Relaxed structures: GaGeSe

In GaGeSe, a fraction x of the Ga atoms was replaced by Al. Every composition used one cell of 12 atoms with 4 of these sites, and the atoms and the lattice relaxed.

GaGeSe (C2/m), relaxed in r2SCAN+D3(BJ) (our DFT code):
{"group": "C2/m", "cell": {"a": 6.687, "b": 3.867, "c": 11.389, "beta": 101.24}, "sites": [["Ga", "4i", 0.2482, 0.5, 0.2447], ["Ge", "4i", 0.1796, 0, 0.5388], ["Se", "4i", 0.1178, 0.5, 0.8533]]}

GaGeSe (C2/m), relaxed in rVV10 (our DFT code):
{"group": "C2/m", "cell": {"a": 6.865, "b": 3.971, "c": 11.423, "beta": 101.53}, "sites": [["Ga", "4i", 0.2462, 0.5, 0.2395], ["Ge", "4i", 0.1797, 0, 0.5389], ["Se", "4i", 0.1204, 0.5, 0.86]]}

GaGeSe (C2/m), relaxed in r2SCAN+rVV10 (our DFT code):
{"group": "C2/m", "cell": {"a": 6.69, "b": 3.868, "c": 11.385, "beta": 101.27}, "sites": [["Ga", "4i", 0.2479, 0.5, 0.2444], ["Ge", "4i", 0.1797, 0, 0.5389], ["Se", "4i", 0.1182, 0.5, 0.8539]]}

AlGa3Ge4Se4 (Pm), relaxed in rVV10 (our DFT code):
{"group": "Pm", "cell": {"a": 6.857, "b": 3.965, "c": 11.437, "beta": 101.52}, "sites": [["Al", "1a", 0.7417, 0, 0.2324], ["Ga", "1a", 0.2525, 0, 0.7602], ["Ga", "1b", 0.2511, 0.5, 0.245], ["Ga", "1b", 0.7546, 0.5, 0.7599], ["Ge", "1a", 0.1751, 0, 0.539], ["Ge", "1a", 0.8166, 0, 0.4552], ["Ge", "1b", 0.3234, 0.5, 0.4662], ["Ge", "1b", 0.6843, 0.5, 0.5391], ["Se", "1a", 0.3802, 0, 0.141], ["Se", "1a", 0.6198, 0, 0.859], ["Se", "1b", 0.1207, 0.5, 0.8607], ["Se", "1b", 0.88, 0.5, 0.1424]]}

AlGaGe2Se2 (P2/m), relaxed in rVV10 (our DFT code):
{"group": "P2/m", "cell": {"a": 6.835, "b": 3.953, "c": 11.492, "beta": 101.42}, "sites": [["Al", "2m", 0.2567, 0, 0.7665], ["Ga", "2n", 0.2504, 0.5, 0.2467], ["Ge", "2m", 0.1784, 0, 0.5452], ["Ge", "2n", 0.3188, 0.5, 0.4661], ["Se", "2m", 0.381, 0, 0.1429], ["Se", "2n", 0.1201, 0.5, 0.8578]]}

AlGaGe2Se2 (P2/m), relaxed in r2SCAN+rVV10 (our DFT code):
{"group": "P2/m", "cell": {"a": 6.688, "b": 3.867, "c": 11.431, "beta": 101.22}, "sites": [["Al", "2m", 0.255, 0, 0.7619], ["Ga", "2n", 0.2511, 0.5, 0.2493], ["Ge", "2m", 0.1787, 0, 0.5432], ["Ge", "2n", 0.3192, 0.5, 0.4648], ["Se", "2m", 0.3812, 0, 0.1476], ["Se", "2n", 0.1168, 0.5, 0.853]]}

AlGaGe2Se2 (P2/m), relaxed in LDA (CP2K):
{"group": "P2/m", "cell": {"a": 6.622, "b": 3.831, "c": 11.264, "beta": 101.25}, "sites": [["Al", "2m", 0.2552, 0, 0.7626], ["Ga", "2n", 0.251, 0.5, 0.2477], ["Ge", "2m", 0.1788, 0, 0.5428], ["Ge", "2n", 0.3194, 0.5, 0.4647], ["Se", "2m", 0.3802, 0, 0.1434], ["Se", "2n", 0.1179, 0.5, 0.8569]]}

Al3GaGe4Se4 (Pm), relaxed in rVV10 (our DFT code):
{"group": "Pm", "cell": {"a": 6.823, "b": 3.945, "c": 11.504, "beta": 101.39}, "sites": [["Al", "1a", 0.2575, 0, 0.7658], ["Al", "1a", 0.7474, 0, 0.2393], ["Al", "1b", 0.2454, 0.5, 0.2398], ["Ga", "1b", 0.7483, 0.5, 0.753], ["Ge", "1a", 0.1837, 0, 0.5454], ["Ge", "1a", 0.8249, 0, 0.4597], ["Ge", "1b", 0.3149, 0.5, 0.4596], ["Ge", "1b", 0.6765, 0.5, 0.5339], ["Se", "1a", 0.3816, 0, 0.1452], ["Se", "1a", 0.6194, 0, 0.8581], ["Se", "1b", 0.1197, 0.5, 0.857], ["Se", "1b", 0.8807, 0.5, 0.1432]]}

AlGeSe (C2/m), relaxed in r2SCAN+D3(BJ) (our DFT code):
{"group": "C2/m", "cell": {"a": 6.673, "b": 3.858, "c": 11.468, "beta": 101.16}, "sites": [["Al", "4i", 0.2477, 0.5, 0.2435], ["Ge", "4i", 0.18, 0, 0.5399], ["Se", "4i", 0.1174, 0.5, 0.8514]]}

AlGeSe (C2/m), relaxed in rVV10 (our DFT code):
{"group": "C2/m", "cell": {"a": 6.81, "b": 3.938, "c": 11.524, "beta": 101.33}, "sites": [["Al", "4i", 0.2465, 0.5, 0.2402], ["Ge", "4i", 0.1802, 0, 0.5405], ["Se", "4i", 0.1189, 0.5, 0.8558]]}

AlGeSe (C2/m), relaxed in r2SCAN+rVV10 (our DFT code):
{"group": "C2/m", "cell": {"a": 6.68, "b": 3.862, "c": 11.48, "beta": 101.16}, "sites": [["Al", "4i", 0.2476, 0.5, 0.2434], ["Ge", "4i", 0.18, 0, 0.5399], ["Se", "4i", 0.1175, 0.5, 0.8517]]}

AlGeSe (C2/m), relaxed in LDA (CP2K):
{"group": "C2/m", "cell": {"a": 6.611, "b": 3.824, "c": 11.322, "beta": 101.19}, "sites": [["Al", "4i", 0.2473, 0.5, 0.2425], ["Ge", "4i", 0.1799, 0, 0.5397], ["Se", "4i", 0.1188, 0.5, 0.8556]]}
